Relaxed point defects in Na2MgGeO4 (I-4)

Each is one defect in a periodic cell, named by the atoms that it adds and removes. Nearby atoms may have rearranged, and its site needn't be the most stable one. Unless it was free, the lattice is the bulk crystal's, which may come from another functional.

One O vacancy (Ge8Mg8Na16O31), relaxed in HSE06:
63
Lattice="-10.2321 0 0 -10.2321 -10.2321 0 5.116 5.116 8.1294" pbc="T T T"
Mg -17.881 -7.683 0.001
Na -5.11 -5.102 0.018
Mg -7.612 -2.556 0.007
Na -10.178 -5.105 0.05
O -13.695 -9.118 0.991
O -11.912 -6.288 0.999
O -13.65 -3.944 1.042
O -1.678 -1.197 1.027
O -18.762 -9.063 1.064
O -6.784 -6.29 1.062
O -8.515 -3.926 1.091
O -6.784 -1.17 1.128
Na -15.336 -7.703 1.989
Na -10.223 -7.656 1.959
Ge -12.771 -5.122 2.005
Na -10.21 -2.546 2.039
Ge -2.564 -0.021 1.989
Ge -7.652 -5.121 2.05
Na -5.095 -2.571 2.05
Ge -7.652 0.03 2.074
O -1.384 0.891 2.935
O -13.943 -6.01 2.972
O -8.832 -6.009 3.013
O -11.59 -4.252 2.975
O -6.481 -4.258 3.039
O -3.71 -0.885 3.002
O -8.832 -0.784 3.104
O -6.497 0.918 3.062
Na -7.658 -2.547 4.05
Na -12.769 -7.672 4.063
Na -7.628 -7.618 4.118
Mg -15.303 -5.132 4.065
Mg -10.235 -5.141 4.081
Na -12.764 -2.568 4.054
Mg -5.085 0.003 4.069
Mg -0.059 0.047 4.078
O -16.167 -6.51 5.14
O -11.128 -6.502 5.142
O -9.35 -3.712 5.097
O -4.196 -3.743 5.13
O -11.109 -1.36 5.135
O -5.954 -1.406 5.11
O -4.19 1.373 5.134
Ge 0.045 2.375 5.893
Na -12.77 -5.146 6.102
Na -7.654 -5.132 6.052
Ge -10.221 -2.55 6.087
Ge -5.086 -2.575 6.099
Ge -5.07 2.539 6.112
Na -2.545 0.012 6.165
Na -7.517 -0.129 6.255
O 1.246 3.319 6.877
O -11.384 -3.437 7.063
O -6.274 -3.45 7.059
O -9.045 -1.673 7.061
O -3.939 -1.691 7.097
O -6.252 1.639 7.058
O -1.132 1.677 7.079
O -3.924 3.419 7.111
Na 0.005 4.979 7.958
Mg -7.678 -2.596 8.117
Mg -7.669 2.54 8.071
Na -5.101 5.106 8.126
